Relaxed structures from a DFT study of these cases:
- tetrakis(ethylmethylamido)hafnium adsorbed on amorphous Ta2O5 with 4.7 OH per nm²
- the reaction O-H* + Hf(NEtMe)4 → O-Hf(NEtMe)3* + HNEtMe (Hf(NEtMe)4 = tetrakis(ethylmethylamido)hafnium) on amorphous Ta2O5 with 4.7 OH per nm²
- the reaction Hf(NEtMe)4 → Hf(NEtMe)3* + NEtMe* (Hf(NEtMe)4 = tetrakis(ethylmethylamido)hafnium) on amorphous Ta2O5 with 4.7 OH per nm²

They can include metastable forms and reference structures, such as a clean host or a free molecule. Learned potentials proposed many of the starting structures, and made any amorphous part.

A slab (C9H35HfN3O66Ta24), relaxed in r2SCAN+rVV10 with the first 49 atoms held:
138
Lattice="11.1278 0 0 -0.443 11.4116 0 0 0 35" pbc="T T F"
H 3.724 9.519 6
H 2.882 7.387 6.176
O 2.842 9.295 6.318
O 2.924 6.495 6.567
H 0.595 9.244 6.573
H 1.854 0.684 7.546
O 0.745 9.534 7.479
H 6.773 5.905 7.679
O 9.882 7.999 7.74
O 7.698 6.181 7.752
O 4.599 10.291 7.785
O 2.536 0.328 8.125
O 4.84 5.154 8.054
Ta 2.679 9.712 8.248
Ta 3.183 6.081 8.387
O 7.596 0.341 8.471
O 9.711 10.951 8.577
H 5.228 4.593 8.747
O 1.61 5.16 8.701
O 10.525 2.332 8.774
O 10.202 5.142 8.752
Ta 9.133 6.652 8.841
O 3.209 7.957 8.753
Ta 5.841 0.005 9.033
O 1.934 2.64 8.963
Ta 10.502 9.309 9.037
O 4.866 1.625 9.154
Ta 9.224 1.087 9.33
Ta 0.371 3.85 9.551
O 7.918 2.576 9.663
O 1.227 9.525 9.707
Ta 3.028 1.444 9.814
O 8.508 8.423 9.819
O 3.427 10.754 9.916
O -0.254 7.551 10.129
O 3.652 5.793 10.381
O 8.093 5.995 10.474
O 5.946 4.169 10.618
O 5.814 10.594 10.649
Ta 7.89 4.029 10.814
O 9.86 3.814 10.904
O 9.649 0.663 11.041
O 5.704 8.032 10.97
O 10.435 9.963 11.014
O 1.763 1.004 11.234
O 3.557 2.826 11.165
O 1.224 3.877 11.188
Ta 7.494 7.897 11.373
O 2.809 8.551 11.393
Ta 0.817 8.426 11.54
Ta 4.328 4.612 11.551
Ta 4.378 9.516 11.611
Ta -0.21 11.404 12.217
O 1.224 6.737 12.371
O 7.714 9.41 12.46
O 3.758 11.211 12.509
O -0.053 2.029 12.557
O 8.001 3.509 12.588
Ta 1.94 2.716 12.712
O 10.22 8.097 12.723
O 0.996 9.982 12.72
O 5.375 5.514 12.888
Ta 10.03 3.586 12.992
O 2.925 4.598 12.961
O 9.952 5.432 12.99
O 7.698 6.835 13
O 4.824 9.015 13.344
O 3.546 2.29 13.707
O 9.699 11.109 13.693
O 1.612 0.87 13.761
O 0.783 3.927 13.815
Ta 1.733 5.842 13.998
Ta 3.458 0.369 14.078
Ta 9.653 7.012 14.077
O 3.018 7.222 14.171
Ta 8.196 10.152 14.159
O 6.687 11.275 14.237
Ta 6.478 5.972 14.332
O 9.415 3.192 14.771
O 0.169 6.653 14.913
O 8.659 8.481 14.968
O 2.868 10.075 15.022
O 8.323 5.696 15.144
Ta 3.967 8.539 15.132
O 6.251 4.341 15.314
O 5.638 7.261 15.271
O 4.803 0.781 15.463
O 2.384 5.225 15.777
Ta 8.005 3.786 15.883
H 2.971 4.468 15.874
Ta 6.514 0.341 16.054
O 5.396 9.689 16.139
O 7.327 2.032 16.188
O 7.995 10.758 16.164
H 6.082 9.087 16.455
H 2.992 6.84 16.707
O 3.324 7.758 16.755
H 8.394 10.319 16.92
H 0.372 6.006 17.333
H 9.912 6.759 17.328
O 8.472 4.236 17.596
H 5.798 5.333 17.735
C 10.835 6.645 17.922
O 6.361 0.158 17.963
H 0.156 7.645 17.986
H 5.636 7.736 18.222
H 7.563 9.077 18.299
H 5.54 10.805 18.402
H 1.871 5.005 18.658
H 4.395 5.657 18.74
C 5.485 5.669 18.727
C 5.997 7.068 19.019
N 7.45 7.133 19.111
Hf 8.628 5.474 19.19
N 10.524 6.103 19.242
C 7.906 8.504 19.178
H 8.995 8.553 19.218
H 5.826 4.94 19.473
H 0.989 3.882 19.696
C 1.502 4.847 19.673
H 9.5 3.064 19.939
H 5.547 7.443 19.953
C 0.555 5.965 20.103
H 1.105 6.918 20.126
H 7.51 9.028 20.061
H 2.364 4.792 20.343
H 8.187 2.342 20.848
C 8.928 3.156 20.877
N 8.245 4.447 20.876
H 0.201 5.779 21.12
H 6.768 5.566 21.833
H 10.394 1.983 21.95
C 9.882 2.943 22.046
H 6.582 3.81 22.009
C 7.314 4.63 21.966
H 10.634 3.733 22.079
H 7.812 4.678 22.941
H 9.349 2.94 22.998

A slab (C9H35HfN3O66Ta24), relaxed in r2SCAN+rVV10 with the first 49 atoms held:
138
Lattice="11.1278 0 0 -0.443 11.4116 0 0 0 35" pbc="T T F"
H 3.724 9.519 6
H 2.882 7.387 6.176
O 2.842 9.295 6.318
O 2.924 6.495 6.567
H 0.595 9.244 6.573
H 1.854 0.684 7.546
O 0.745 9.534 7.479
H 6.773 5.905 7.679
O 9.882 7.999 7.74
O 7.698 6.181 7.752
O 4.599 10.292 7.785
O 2.536 0.328 8.125
O 4.84 5.154 8.054
Ta 2.679 9.712 8.248
Ta 3.183 6.081 8.387
O 7.596 0.341 8.471
O 9.711 10.951 8.577
H 5.228 4.592 8.747
O 1.61 5.16 8.701
O 10.525 2.332 8.774
O 10.202 5.142 8.752
Ta 9.133 6.652 8.841
O 3.209 7.957 8.753
Ta 5.841 0.005 9.033
O 1.934 2.64 8.963
Ta 10.502 9.309 9.037
O 4.866 1.625 9.154
Ta 9.224 1.087 9.33
Ta 0.372 3.85 9.551
O 7.918 2.576 9.663
O 1.227 9.526 9.707
Ta 3.028 1.444 9.814
O 8.508 8.423 9.819
O 3.427 10.754 9.916
O -0.254 7.551 10.129
O 3.652 5.792 10.381
O 8.093 5.994 10.474
O 5.946 4.169 10.618
O 5.814 10.594 10.649
Ta 7.89 4.029 10.814
O 9.86 3.814 10.904
O 9.649 0.663 11.041
O 5.704 8.032 10.97
O 10.435 9.963 11.014
O 1.763 1.004 11.234
O 3.557 2.826 11.165
O 1.224 3.877 11.188
Ta 7.494 7.897 11.373
O 2.809 8.551 11.393
Ta 0.809 8.433 11.54
Ta 4.329 4.612 11.552
Ta 4.378 9.51 11.612
Ta -0.213 11.407 12.218
O 1.219 6.76 12.397
O 7.697 9.411 12.466
O 3.761 11.196 12.515
O -0.045 2.034 12.559
O 8.008 3.505 12.589
Ta 1.95 2.715 12.714
O 10.188 8.097 12.694
O 0.987 9.982 12.727
O 5.369 5.514 12.892
Ta 10.033 3.59 12.988
O 2.922 4.589 12.952
O 9.961 5.429 12.982
O 7.684 6.828 12.996
O 4.816 8.99 13.345
O 3.565 2.271 13.679
O 9.69 11.114 13.692
O 1.613 0.868 13.77
O 0.796 3.924 13.844
Ta 1.741 5.837 13.999
Ta 3.458 0.361 14.08
Ta 9.642 7.018 14.064
O 3.078 7.135 14.205
Ta 8.188 10.156 14.16
O 6.682 11.285 14.248
Ta 6.473 5.965 14.338
O 9.42 3.185 14.769
O 0.147 6.676 14.89
O 8.656 8.488 14.966
O 2.877 10.05 15.008
O 8.325 5.694 15.133
Ta 3.983 8.524 15.142
O 6.266 4.329 15.307
O 5.66 7.26 15.296
O 4.794 0.772 15.474
O 2.312 5.3 15.833
Ta 8.017 3.785 15.882
Ta 6.509 0.348 16.065
O 5.39 9.682 16.146
O 7.334 2.033 16.212
O 7.979 10.744 16.176
H 1.849 4.596 16.296
H 6.087 9.084 16.446
H 2.952 6.845 16.697
O 3.297 7.761 16.754
H 8.361 10.281 16.926
H 9.718 7.062 17.303
H 0.306 6.692 17.382
O 8.521 4.265 17.581
H 5.767 5.101 17.712
O 6.343 0.155 17.972
C 10.607 7.124 17.952
H -0.312 8.195 18.095
H 5.359 7.471 18.21
H 7.173 9.026 18.344
H 5.506 10.803 18.4
H 4.35 5.247 18.73
C 5.431 5.393 18.709
H 2.005 6.266 18.857
C 5.78 6.84 19.006
N 7.218 7.057 19.117
Hf 8.57 5.54 19.156
N 10.353 6.454 19.221
C 7.525 8.466 19.227
H 8.599 8.627 19.328
H 5.862 4.706 19.449
H 1.385 4.786 19.612
C 1.584 5.849 19.774
H 9.668 3.208 19.891
H 5.287 7.159 19.94
H 7.033 8.923 20.099
C 0.305 6.578 20.18
H 0.536 7.644 20.33
H 2.34 5.942 20.556
H 8.463 2.401 20.877
C 9.135 3.273 20.854
N 8.349 4.503 20.863
H -0.051 6.193 21.139
H 10.733 2.24 21.881
H 6.822 5.512 21.861
C 10.158 3.163 21.979
H 10.852 4.005 21.953
C 7.456 4.634 21.992
H 6.804 3.753 22.091
H 7.992 4.755 22.941
H 9.674 3.15 22.956

A slab (H12O66Ta24), relaxed in r2SCAN+rVV10 with the first 49 atoms held:
102
Lattice="11.1278 0 0 -0.443 11.4116 0 0 0 35" pbc="T T F"
H 3.724 9.519 6
H 2.882 7.387 6.176
O 2.842 9.295 6.318
O 2.924 6.495 6.567
H 0.595 9.244 6.573
H 1.854 0.684 7.546
O 0.745 9.534 7.479
H 6.773 5.905 7.679
O 9.882 7.999 7.74
O 7.698 6.181 7.752
O 4.599 10.292 7.785
O 2.536 0.328 8.125
O 4.84 5.154 8.054
Ta 2.679 9.712 8.248
Ta 3.183 6.081 8.387
O 7.596 0.341 8.471
O 9.711 10.951 8.577
H 5.228 4.592 8.747
O 1.61 5.16 8.701
O 10.525 2.332 8.774
O 10.202 5.142 8.752
Ta 9.133 6.652 8.841
O 3.209 7.957 8.753
Ta 5.841 0.005 9.033
O 1.934 2.64 8.963
Ta 10.502 9.309 9.037
O 4.866 1.625 9.154
Ta 9.224 1.087 9.33
Ta 0.372 3.85 9.551
O 7.918 2.576 9.663
O 1.227 9.526 9.707
Ta 3.028 1.444 9.814
O 8.508 8.423 9.819
O 3.427 10.754 9.916
O -0.254 7.551 10.128
O 3.652 5.792 10.381
O 8.093 5.994 10.474
O 5.946 4.169 10.618
O 5.814 10.594 10.649
Ta 7.89 4.029 10.814
O 9.86 3.814 10.904
O 9.649 0.663 11.041
O 5.704 8.032 10.97
O 10.435 9.963 11.014
O 1.763 1.004 11.234
O 3.557 2.826 11.165
O 1.224 3.877 11.188
Ta 7.494 7.897 11.373
O 2.809 8.551 11.393
Ta 4.335 4.62 11.552
Ta 0.813 8.439 11.558
Ta 4.371 9.527 11.637
Ta 0.236 0.005 12.195
O 1.194 6.784 12.443
O -0.053 2.03 12.525
O 7.735 9.426 12.465
O 8.008 3.516 12.59
O 3.779 11.185 12.568
Ta 1.966 2.697 12.707
O 1.024 10.015 12.691
O 10.193 8.177 12.827
O 9.981 5.439 12.94
O 5.364 5.57 12.861
Ta 10.058 3.58 12.969
O 2.93 4.563 12.953
O 7.706 6.841 12.99
O 4.829 8.984 13.358
O 3.562 2.227 13.645
O 9.756 11.112 13.691
O 1.564 0.886 13.795
O 0.79 3.905 13.832
Ta 1.767 5.799 14.017
Ta 3.382 0.318 14.128
Ta 9.689 6.935 14.099
O 3.14 7.042 14.18
Ta 8.377 9.968 14.158
Ta 6.465 6.012 14.318
O 6.854 10.927 14.613
O 9.41 3.149 14.726
O 2.785 9.941 14.898
O 0.164 6.587 14.951
O 8.313 5.638 15.107
O 8.674 8.371 15.065
Ta 3.959 8.479 15.143
O 6.199 4.367 15.247
O 5.694 7.318 15.285
O 4.521 0.736 15.635
Ta 7.919 3.706 15.76
O 2.323 5.222 15.82
O 7.198 1.993 15.882
H 9.948 0.233 16.138
Ta 6.337 0.272 16.09
O 9.038 10.806 16.237
H 1.784 4.621 16.341
O 5.101 9.714 16.315
H 2.926 6.772 16.705
O 3.268 7.688 16.719
H 8.346 10.944 16.93
H 5.546 9.29 17.057
O 8.426 4.004 17.542
O 6.646 11.328 17.644
H 8.494 4.83 18.027

A slab (C12H44HfN4O66Ta24), relaxed in r2SCAN+rVV10 with the first 49 atoms held:
151
Lattice="11.1278 0 0 -0.443 11.4116 0 0 0 35" pbc="T T F"
H 3.724 9.519 6
H 2.882 7.387 6.176
O 2.842 9.295 6.318
O 2.924 6.495 6.567
H 0.595 9.244 6.573
H 1.854 0.684 7.546
O 0.745 9.534 7.479
H 6.773 5.905 7.679
O 9.882 7.999 7.74
O 7.698 6.181 7.752
O 4.599 10.292 7.785
O 2.536 0.328 8.125
O 4.84 5.154 8.054
Ta 2.679 9.712 8.248
Ta 3.183 6.081 8.387
O 7.596 0.341 8.471
O 9.711 10.951 8.577
H 5.228 4.592 8.747
O 1.61 5.16 8.701
O 10.525 2.332 8.774
O 10.202 5.142 8.752
Ta 9.133 6.652 8.841
O 3.209 7.957 8.753
Ta 5.841 0.005 9.033
O 1.934 2.64 8.963
Ta 10.502 9.309 9.037
O 4.866 1.625 9.154
Ta 9.224 1.087 9.33
Ta 0.372 3.85 9.551
O 7.918 2.576 9.663
O 1.227 9.526 9.707
Ta 3.028 1.444 9.814
O 8.508 8.423 9.819
O 3.427 10.754 9.916
O -0.254 7.551 10.128
O 3.652 5.792 10.381
O 8.093 5.994 10.474
O 5.946 4.169 10.618
O 5.814 10.594 10.649
Ta 7.89 4.029 10.814
O 9.86 3.814 10.904
O 9.649 0.663 11.041
O 5.704 8.032 10.97
O 10.435 9.963 11.014
O 1.763 1.004 11.234
O 3.557 2.826 11.165
O 1.224 3.877 11.188
Ta 7.494 7.897 11.373
O 2.809 8.551 11.393
Ta 4.329 4.61 11.552
Ta 0.809 8.447 11.552
Ta 4.379 9.506 11.612
Ta 0.221 0.013 12.201
O 1.207 6.78 12.433
O 3.726 11.195 12.437
O -0.059 2.046 12.515
O 7.686 9.407 12.491
O 8 3.506 12.585
Ta 1.941 2.7 12.716
O 1.024 10.012 12.705
O 10.196 8.145 12.785
O 9.96 5.431 12.948
O 5.362 5.521 12.897
Ta 10.035 3.58 12.975
O 2.925 4.569 12.965
O 7.685 6.813 12.99
O 4.797 9.034 13.372
O 9.694 11.153 13.634
O 3.524 2.209 13.676
O 1.542 0.882 13.774
O 0.774 3.916 13.842
Ta 3.392 0.269 14.015
Ta 1.762 5.821 14.008
Ta 9.666 6.955 14.084
O 3.104 7.106 14.216
Ta 8.316 10.024 14.195
Ta 6.477 5.977 14.336
O 9.378 3.114 14.732
O 6.923 10.985 14.83
O 0.147 6.598 14.936
O 8.637 8.371 15.032
O 2.78 9.983 14.989
O 8.315 5.633 15.132
Ta 3.968 8.52 15.171
O 4.819 0.613 15.256
O 6.24 4.297 15.264
O 5.689 7.308 15.276
Ta 7.952 3.679 15.832
O 2.318 5.255 15.834
H 10.186 0.148 15.989
O 9.293 10.725 16.167
O 7.328 1.969 16.262
H 1.734 4.681 16.337
Ta 6.273 0.34 16.438
O 5.134 9.704 16.439
H 2.913 6.789 16.675
O 3.281 7.696 16.747
H 8.567 10.906 16.828
H 5.788 9.132 16.875
H 8.309 7.196 17.104
H 3.288 1.943 17.291
H 3.285 0.17 17.383
O 8.531 4.171 17.567
O 7.139 10.966 17.685
H 8.667 5.094 17.81
C 3.666 1.078 17.853
N 5.12 1.056 17.892
H 5.476 3.741 17.908
H 6.245 6.277 17.9
H 9.061 8.551 17.919
C 8.469 7.642 18.092
H 9.101 6.97 18.699
N 7.205 7.925 18.761
H 3.254 1.126 18.867
H 6.774 1.797 18.913
C 5.267 3.324 18.895
C 6.418 6.714 18.898
C 5.684 1.859 18.971
H 4.451 7.589 18.971
H 4.199 3.448 19.087
H 4.226 9.941 19.11
Hf 7.19 9.866 19.351
H 7.004 5.967 19.46
H 5.814 3.903 19.64
C 5.085 6.943 19.578
H 4.559 5.995 19.701
H 5.39 1.439 19.944
H 10.351 0.745 20.008
H 8.596 0.86 20.157
H -0.154 9.959 20.218
C 4.283 10.133 20.186
H 9.961 8.524 20.315
N 8.908 10.309 20.313
H 3.73 11.064 20.38
C 9.481 0.328 20.535
H 5.223 7.394 20.563
N 5.662 10.25 20.624
H 3.746 9.318 20.687
C 10.075 9.541 20.7
H 9.568 0.59 21.597
C 5.785 10.657 22.015
H 5.583 0.12 22.2
C 10.294 9.476 22.209
H 6.815 10.982 22.195
H 0.036 8.859 22.442
H 10.468 10.466 22.635
H 9.421 9.043 22.701
H 6.11 8.704 22.882
H 4.415 9.201 22.879
C 5.438 9.555 23.012
H 5.535 9.917 24.037

A slab (C12H44HfN4O66Ta24), relaxed in r2SCAN+rVV10 with the first 49 atoms held:
151
Lattice="11.1278 0 0 -0.443 11.4116 0 0 0 35" pbc="T T F"
H 3.724 9.519 6
H 2.882 7.387 6.176
O 2.842 9.295 6.318
O 2.924 6.495 6.567
H 0.595 9.244 6.573
H 1.854 0.684 7.546
O 0.745 9.534 7.479
H 6.773 5.905 7.679
O 9.882 7.999 7.74
O 7.698 6.181 7.752
O 4.599 10.292 7.785
O 2.536 0.328 8.125
O 4.84 5.154 8.054
Ta 2.679 9.712 8.248
Ta 3.183 6.081 8.387
O 7.596 0.341 8.471
O 9.711 10.951 8.577
H 5.228 4.592 8.747
O 1.61 5.16 8.701
O 10.525 2.332 8.774
O 10.202 5.142 8.752
Ta 9.133 6.652 8.841
O 3.209 7.957 8.753
Ta 5.841 0.005 9.033
O 1.934 2.64 8.963
Ta 10.502 9.309 9.037
O 4.866 1.625 9.154
Ta 9.224 1.087 9.33
Ta 0.372 3.85 9.551
O 7.918 2.576 9.663
O 1.227 9.526 9.707
Ta 3.028 1.444 9.814
O 8.508 8.423 9.819
O 3.427 10.754 9.916
O -0.254 7.551 10.128
O 3.652 5.792 10.381
O 8.093 5.994 10.474
O 5.946 4.169 10.618
O 5.814 10.594 10.649
Ta 7.89 4.029 10.814
O 9.86 3.814 10.904
O 9.649 0.663 11.041
O 5.704 8.032 10.97
O 10.435 9.963 11.014
O 1.763 1.004 11.234
O 3.557 2.826 11.165
O 1.224 3.877 11.188
Ta 7.494 7.897 11.373
O 2.809 8.551 11.393
Ta 4.324 4.603 11.554
Ta 0.804 8.423 11.553
Ta 4.371 9.523 11.595
Ta -0.204 11.406 12.209
O 7.702 9.419 12.447
O 1.235 6.791 12.457
O 3.758 11.2 12.508
O -0.044 2.032 12.561
O 7.98 3.491 12.572
Ta 1.94 2.724 12.718
O 10.18 8.08 12.689
O 0.988 9.979 12.726
O 5.38 5.432 12.934
Ta 9.988 3.556 12.999
O 2.903 4.601 12.953
O 9.936 5.401 13.031
O 7.673 6.815 13.008
O 4.847 9.026 13.34
O 3.568 2.285 13.661
O 9.709 11.118 13.686
O 1.623 0.871 13.773
O 0.774 3.912 13.865
Ta 1.699 5.79 14.049
Ta 3.47 0.379 14.078
Ta 9.629 7.019 14.076
Ta 8.191 10.183 14.134
O 6.7 11.339 14.199
O 3.038 7.167 14.267
Ta 6.493 5.919 14.358
O 9.32 3.107 14.717
O 0.117 6.67 14.924
O 8.639 8.511 14.936
O 2.908 10.065 14.997
Ta 4.011 8.523 15.08
O 8.343 5.727 15.214
O 5.652 7.236 15.267
O 6.365 4.333 15.409
O 4.815 0.817 15.456
O 2.245 5.273 15.828
Ta 6.545 0.403 16.012
Ta 8.137 3.841 16.03
O 5.451 9.72 16.092
O 8.016 10.807 16.134
O 7.398 2.063 16.219
H 10.741 4.358 16.436
H 2.636 5.931 16.424
H 6.153 9.131 16.395
O 3.38 7.869 16.822
H 8.399 10.374 16.902
O 9.928 4.277 16.952
H -0.05 8.338 17.039
H 8.639 8.412 17.167
H 6.021 5.955 17.361
H 3.372 8.355 17.647
H 2.5 3.852 17.659
O 6.372 0.181 17.936
H 0.778 7.054 17.903
C 0.007 7.819 18.005
H 5.791 3.451 18.078
N 7.825 4.008 18.17
C 8.73 8.105 18.22
H 0.354 2.724 18.297
H 5.489 10.82 18.296
H 2.747 2.246 18.355
C 5.856 5.587 18.373
N 9.861 7.206 18.352
H 7.809 7.549 18.436
H 9.295 2.481 18.5
H 4.775 5.578 18.527
C 2.408 3.261 18.572
C 6.411 4.195 18.594
H 7.624 1.938 18.654
H 0.344 8.544 18.759
C 8.301 2.771 18.851
Hf 9.648 5.269 18.896
H 9.635 9.978 18.864
H 7.876 9.939 19.027
C 0.96 3.229 19.055
H 6.285 6.296 19.082
C 8.787 9.339 19.122
H 3.077 3.671 19.331
N 0.364 4.529 19.32
H 6.362 3.961 19.664
H 8.335 2.935 19.932
H 2.059 5.653 19.945
H 0.908 2.61 19.97
H 8.897 9.055 20.17
C 1.089 5.298 20.317
H 7.734 7.023 20.529
H 0.512 6.181 20.611
N 8.929 5.348 20.837
H 1.273 4.711 21.231
H 9.908 3.588 21.426
C 8.044 6.375 21.355
C 9.255 4.358 21.844
H 7.117 5.923 21.751
H 9.605 7.685 22.082
H 8.354 3.858 22.239
C 8.665 7.258 22.438
H 9.785 4.787 22.704
H 7.99 8.076 22.7
H 8.87 6.698 23.351

A slab (H12O66Ta24), relaxed in r2SCAN+rVV10 with the first 49 atoms held:
102
Lattice="11.1278 0 0 -0.443 11.4116 0 0 0 35" pbc="T T F"
H 3.724 9.519 6
H 2.882 7.387 6.176
O 2.842 9.295 6.318
O 2.924 6.495 6.567
H 0.595 9.244 6.573
H 1.854 0.684 7.546
O 0.745 9.534 7.479
H 6.773 5.905 7.679
O 9.882 7.999 7.74
O 7.698 6.181 7.752
O 4.599 10.292 7.785
O 2.536 0.328 8.125
O 4.84 5.154 8.054
Ta 2.679 9.712 8.248
Ta 3.183 6.081 8.387
O 7.596 0.341 8.471
O 9.711 10.951 8.577
H 5.228 4.592 8.747
O 1.61 5.16 8.701
O 10.525 2.332 8.774
O 10.202 5.142 8.752
Ta 9.133 6.652 8.841
O 3.209 7.957 8.753
Ta 5.841 0.005 9.033
O 1.934 2.64 8.963
Ta 10.502 9.309 9.037
O 4.866 1.625 9.154
Ta 9.224 1.087 9.33
Ta 0.372 3.85 9.551
O 7.918 2.576 9.663
O 1.227 9.526 9.707
Ta 3.028 1.444 9.814
O 8.508 8.423 9.819
O 3.427 10.754 9.916
O -0.254 7.551 10.128
O 3.652 5.792 10.381
O 8.093 5.994 10.474
O 5.946 4.169 10.618
O 5.814 10.594 10.649
Ta 7.89 4.029 10.814
O 9.86 3.814 10.904
O 9.649 0.663 11.041
O 5.704 8.032 10.97
O 10.435 9.963 11.014
O 1.763 1.004 11.234
O 3.557 2.826 11.165
O 1.224 3.877 11.188
Ta 7.494 7.897 11.373
O 2.809 8.551 11.393
Ta 4.321 4.612 11.556
Ta 0.808 8.414 11.559
Ta 4.372 9.52 11.597
Ta -0.207 11.399 12.215
O 1.234 6.791 12.464
O 7.696 9.41 12.466
O 3.758 11.197 12.508
O -0.04 2.027 12.559
O 8.008 3.503 12.584
Ta 1.959 2.708 12.714
O 10.181 8.093 12.708
O 0.99 9.978 12.725
O 5.369 5.509 12.891
Ta 10.034 3.584 12.967
O 2.913 4.59 12.956
O 9.966 5.423 13
O 7.684 6.819 13
O 4.852 9.025 13.338
O 3.58 2.271 13.667
O 9.703 11.104 13.692
O 1.626 0.868 13.77
O 0.784 3.907 13.844
Ta 3.469 0.363 14.082
Ta 1.697 5.776 14.068
Ta 9.633 7.019 14.083
O 3.044 7.156 14.236
Ta 8.191 10.164 14.156
O 6.717 11.335 14.247
Ta 6.483 5.94 14.332
O 9.383 3.163 14.742
O 0.117 6.662 14.938
O 8.637 8.489 14.967
O 2.894 10.047 14.983
Ta 3.995 8.505 15.072
O 8.328 5.678 15.156
O 6.288 4.282 15.271
O 5.644 7.228 15.279
O 4.815 0.772 15.473
O 2.297 5.261 15.804
Ta 8.025 3.756 15.88
Ta 6.521 0.335 16.071
O 5.443 9.687 16.09
O 8.005 10.759 16.17
O 7.352 2.035 16.281
H 2.703 5.873 16.434
H 6.124 9.078 16.399
O 3.358 7.871 16.805
H 8.406 10.306 16.916
O 8.589 4.253 17.608
H 3.305 8.37 17.621
H 9.177 4.98 17.828
O 6.355 0.123 17.972
H 5.591 10.765 18.442
